Relaxed structures from a DFT study of CHCHN adsorbed on Si-terminated NiSi2(111)

They can include metastable forms and reference structures, such as a clean host or a free molecule. Learned potentials proposed many of the starting structures, and made any amorphous part.

A slab (C2H2NNi36Si72), relaxed in rev-vdW-DF2 with the first 54 atoms held:
113
Lattice="11.5344 0 0 -5.7672 9.9891 0 0 0 27.5" pbc="T T F"
Si 0 2.22 6
Si 3.845 2.22 6
Si 7.69 2.22 6
Si -1.922 5.55 6
Si 1.922 5.55 6
Si 5.767 5.55 6
Si -3.845 8.879 6
Si 0 8.879 6
Si 3.845 8.879 6
Ni 1.922 1.11 6.785
Ni 5.767 1.11 6.785
Ni 9.612 1.11 6.785
Ni 0 4.44 6.785
Ni 3.845 4.44 6.785
Ni 7.69 4.44 6.785
Ni -1.922 7.769 6.785
Ni 1.922 7.769 6.785
Ni 5.767 7.769 6.785
Si 0 0 7.57
Si 3.845 0 7.57
Si 7.69 0 7.57
Si -1.922 3.33 7.57
Si 1.922 3.33 7.57
Si 5.767 3.33 7.57
Si -3.845 6.659 7.57
Si 0 6.659 7.57
Si 3.845 6.659 7.57
Si 1.922 1.11 9.139
Si 5.767 1.11 9.139
Si 9.612 1.11 9.139
Si 0 4.44 9.139
Si 3.845 4.44 9.139
Si 7.69 4.44 9.139
Si -1.922 7.769 9.139
Si 1.922 7.769 9.139
Si 5.767 7.769 9.139
Ni 0 0 9.924
Ni 3.845 0 9.924
Ni 7.69 0 9.924
Ni -1.922 3.33 9.924
Ni 1.922 3.33 9.924
Ni 5.767 3.33 9.924
Ni -3.845 6.659 9.924
Ni 0 6.659 9.924
Ni 3.845 6.659 9.924
Si 0 2.22 10.709
Si 3.845 2.22 10.709
Si 7.69 2.22 10.709
Si -1.922 5.55 10.709
Si 1.922 5.55 10.709
Si 5.767 5.55 10.709
Si -3.845 8.879 10.709
Si 0 8.879 10.709
Si 3.845 8.879 10.709
Si -1.888 3.297 12.271
Si 1.958 3.312 12.278
Si 5.787 3.305 12.279
Si 0.036 6.644 12.258
Si -3.827 6.651 12.271
Si 3.871 6.663 12.278
Si -5.727 9.977 12.273
Si -1.887 9.971 12.277
Si 1.969 9.956 12.28
Ni 7.723 2.174 13.049
Ni -1.88 5.537 13.023
Ni 5.774 5.541 13.047
Ni 0.038 2.203 13.06
Ni 3.873 2.194 13.077
Ni 1.946 5.54 13.059
Ni 0.038 8.844 13.062
Ni -3.808 8.861 13.061
Ni 3.91 8.878 13.123
Si 7.713 4.415 13.727
Si 5.803 1.073 13.838
Si 3.865 4.424 13.836
Si 1.944 1.078 13.873
Si 9.658 1.115 13.926
Si 0.034 4.419 13.852
Si -1.887 7.747 13.858
Si 5.83 7.741 13.93
Si 1.975 7.757 13.869
Si -1.864 5.523 15.34
Si 7.739 2.147 15.438
Si 1.949 5.539 15.442
Si 5.781 5.537 15.438
Si 0.059 8.813 15.443
Si 0.07 2.194 15.456
Si 3.875 2.174 15.468
Si -3.779 8.858 15.453
Si 3.943 8.878 15.528
Ni 7.685 4.379 15.933
Ni 5.797 1.033 16.126
Ni 3.848 4.409 16.123
Ni 1.975 1.076 16.179
Ni 0.016 4.433 16.168
Ni -1.867 7.692 16.175
Ni 2.015 7.758 16.175
Ni 9.674 1.151 16.27
Ni 5.886 7.709 16.274
Si 5.799 3.288 16.811
Si 1.948 3.312 16.897
Si 0.073 6.64 16.919
Si 3.913 6.607 16.919
Si -1.874 9.928 16.894
Si 1.965 9.98 16.918
Si -1.958 3.534 17.032
Si -3.633 6.439 17.045
Si -5.699 9.967 16.953
N 8.304 4.735 17.836
C 6.294 3.566 18.595
C 7.437 4.23 18.853
H 5.68 3.206 19.426
H 7.777 4.427 19.877

A slab (C2H2NNi36Si72), relaxed in rev-vdW-DF2 with the first 54 atoms held:
113
Lattice="11.5344 0 0 -5.7672 9.9891 0 0 0 27.5" pbc="T T F"
Si 0 2.22 6
Si 3.845 2.22 6
Si 7.69 2.22 6
Si -1.922 5.55 6
Si 1.922 5.55 6
Si 5.767 5.55 6
Si -3.845 8.879 6
Si 0 8.879 6
Si 3.845 8.879 6
Ni 1.922 1.11 6.785
Ni 5.767 1.11 6.785
Ni 9.612 1.11 6.785
Ni 0 4.44 6.785
Ni 3.845 4.44 6.785
Ni 7.69 4.44 6.785
Ni -1.922 7.769 6.785
Ni 1.922 7.769 6.785
Ni 5.767 7.769 6.785
Si 0 0 7.57
Si 3.845 0 7.57
Si 7.69 0 7.57
Si -1.922 3.33 7.57
Si 1.922 3.33 7.57
Si 5.767 3.33 7.57
Si -3.845 6.659 7.57
Si 0 6.659 7.57
Si 3.845 6.659 7.57
Si 1.922 1.11 9.139
Si 5.767 1.11 9.139
Si 9.612 1.11 9.139
Si 0 4.44 9.139
Si 3.845 4.44 9.139
Si 7.69 4.44 9.139
Si -1.922 7.769 9.139
Si 1.922 7.769 9.139
Si 5.767 7.769 9.139
Ni 0 0 9.924
Ni 3.845 0 9.924
Ni 7.69 0 9.924
Ni -1.922 3.33 9.924
Ni 1.922 3.33 9.924
Ni 5.767 3.33 9.924
Ni -3.845 6.659 9.924
Ni 0 6.659 9.924
Ni 3.845 6.659 9.924
Si 0 2.22 10.709
Si 3.845 2.22 10.709
Si 7.69 2.22 10.709
Si -1.922 5.55 10.709
Si 1.922 5.55 10.709
Si 5.767 5.55 10.709
Si -3.845 8.879 10.709
Si 0 8.879 10.709
Si 3.845 8.879 10.709
Si -1.891 3.311 12.28
Si 1.953 3.307 12.271
Si 5.799 3.311 12.272
Si -3.808 6.638 12.28
Si 0.031 6.637 12.274
Si 3.877 6.639 12.274
Si -5.736 9.967 12.275
Si -1.893 9.969 12.274
Si 1.95 9.976 12.264
Ni 0.037 2.192 13.07
Ni 3.878 2.199 13.052
Ni 7.718 2.199 13.069
Ni -1.886 5.527 13.075
Ni 1.958 5.525 13.056
Ni 5.803 5.526 13.061
Ni -3.808 8.857 13.068
Ni 0.039 8.862 13.052
Ni 3.863 8.865 13.052
Si 5.792 7.748 13.817
Si 1.962 1.083 13.868
Si 5.798 1.088 13.858
Si 9.642 1.09 13.859
Si 0.041 4.412 13.856
Si 3.881 4.416 13.853
Si 7.723 4.419 13.862
Si -1.877 7.745 13.86
Si 1.953 7.744 13.851
Si 3.888 2.231 15.427
Si 1.976 5.509 15.43
Si -3.777 8.829 15.45
Si 0.067 8.858 15.415
Si 3.877 8.854 15.431
Si 0.057 2.156 15.457
Si 7.716 2.184 15.451
Si -1.862 5.499 15.468
Si 5.801 5.51 15.459
Ni -1.81 7.71 16.149
Ni 5.797 7.742 16.09
Ni 1.996 1.05 16.186
Ni 5.776 1.074 16.168
Ni 9.647 1.076 16.167
Ni 0.063 4.37 16.162
Ni 3.884 4.423 16.169
Ni 7.727 4.409 16.165
Ni 1.964 7.737 16.162
Si -1.891 3.298 16.891
Si 1.985 3.269 16.901
Si 5.803 3.296 16.914
Si -3.818 6.64 16.907
Si 0.083 6.581 16.894
Si 3.904 6.646 16.885
Si -5.724 9.941 16.898
Si 1.947 9.963 16.904
Si -1.892 9.941 16.964
C -1.702 8.447 18.096
N -3.698 7.067 18.605
H -0.733 8.552 18.615
C -2.741 7.853 18.956
H -2.669 8.121 20.027

A slab (C2H2NNi36Si72), relaxed in rev-vdW-DF2 with the first 54 atoms held:
113
Lattice="11.5344 0 0 -5.7672 9.9891 0 0 0 27.5" pbc="T T F"
Si 0 2.22 6
Si 3.845 2.22 6
Si 7.69 2.22 6
Si -1.922 5.55 6
Si 1.922 5.55 6
Si 5.767 5.55 6
Si -3.845 8.879 6
Si 0 8.879 6
Si 3.845 8.879 6
Ni 1.922 1.11 6.785
Ni 5.767 1.11 6.785
Ni 9.612 1.11 6.785
Ni 0 4.44 6.785
Ni 3.845 4.44 6.785
Ni 7.69 4.44 6.785
Ni -1.922 7.769 6.785
Ni 1.922 7.769 6.785
Ni 5.767 7.769 6.785
Si 0 0 7.57
Si 3.845 0 7.57
Si 7.69 0 7.57
Si -1.922 3.33 7.57
Si 1.922 3.33 7.57
Si 5.767 3.33 7.57
Si -3.845 6.659 7.57
Si 0 6.659 7.57
Si 3.845 6.659 7.57
Si 1.922 1.11 9.139
Si 5.767 1.11 9.139
Si 9.612 1.11 9.139
Si 0 4.44 9.139
Si 3.845 4.44 9.139
Si 7.69 4.44 9.139
Si -1.922 7.769 9.139
Si 1.922 7.769 9.139
Si 5.767 7.769 9.139
Ni 0 0 9.924
Ni 3.845 0 9.924
Ni 7.69 0 9.924
Ni -1.922 3.33 9.924
Ni 1.922 3.33 9.924
Ni 5.767 3.33 9.924
Ni -3.845 6.659 9.924
Ni 0 6.659 9.924
Ni 3.845 6.659 9.924
Si 0 2.22 10.709
Si 3.845 2.22 10.709
Si 7.69 2.22 10.709
Si -1.922 5.55 10.709
Si 1.922 5.55 10.709
Si 5.767 5.55 10.709
Si -3.845 8.879 10.709
Si 0 8.879 10.709
Si 3.845 8.879 10.709
Si -1.888 3.314 12.278
Si 1.955 3.311 12.271
Si 5.801 3.313 12.275
Si -3.806 6.639 12.28
Si 0.031 6.64 12.282
Si 3.879 6.646 12.269
Si -5.731 9.972 12.276
Si -1.888 9.965 12.273
Si 1.955 9.975 12.267
Ni 3.879 2.196 13.043
Ni 0.036 2.201 13.062
Ni 7.724 2.201 13.06
Ni -1.887 5.527 13.082
Ni 1.969 5.53 13.062
Ni 5.802 5.535 13.053
Ni -3.807 8.855 13.065
Ni 0.042 8.867 13.064
Ni 3.877 8.866 13.058
Si 5.802 7.751 13.83
Si 1.959 1.089 13.851
Si 5.806 1.095 13.86
Si 9.646 1.095 13.858
Si 0.049 4.417 13.855
Si 3.891 4.412 13.858
Si 7.725 4.419 13.869
Si 1.963 7.748 13.858
Si -1.88 7.753 13.853
Si 0.049 2.191 15.445
Si 3.853 2.156 15.409
Si 7.742 2.194 15.435
Si 2.009 5.517 15.449
Si 5.83 5.533 15.428
Si 0.07 8.871 15.445
Si 3.895 8.862 15.438
Si -1.852 5.522 15.481
Si -3.783 8.86 15.465
Ni -1.843 7.766 16.146
Ni 5.82 7.753 16.104
Ni 1.955 1.079 16.163
Ni 5.815 1.104 16.173
Ni 9.65 1.086 16.165
Ni 0.089 4.416 16.157
Ni 3.942 4.379 16.17
Ni 7.757 4.42 16.151
Ni 1.99 7.739 16.165
Si -1.816 3.291 16.925
Si 2.009 3.298 16.895
Si -3.754 6.644 16.909
Si 0.058 6.642 16.881
Si 3.917 6.621 16.896
Si -5.727 9.945 16.892
Si -1.87 9.978 16.912
Si 1.966 9.964 16.912
Si 5.801 3.247 16.987
N 6.988 3.977 17.989
C 7.422 6.25 18.68
C 6.947 4.99 18.908
H 7.402 7.002 19.473
H 6.5 4.729 19.879
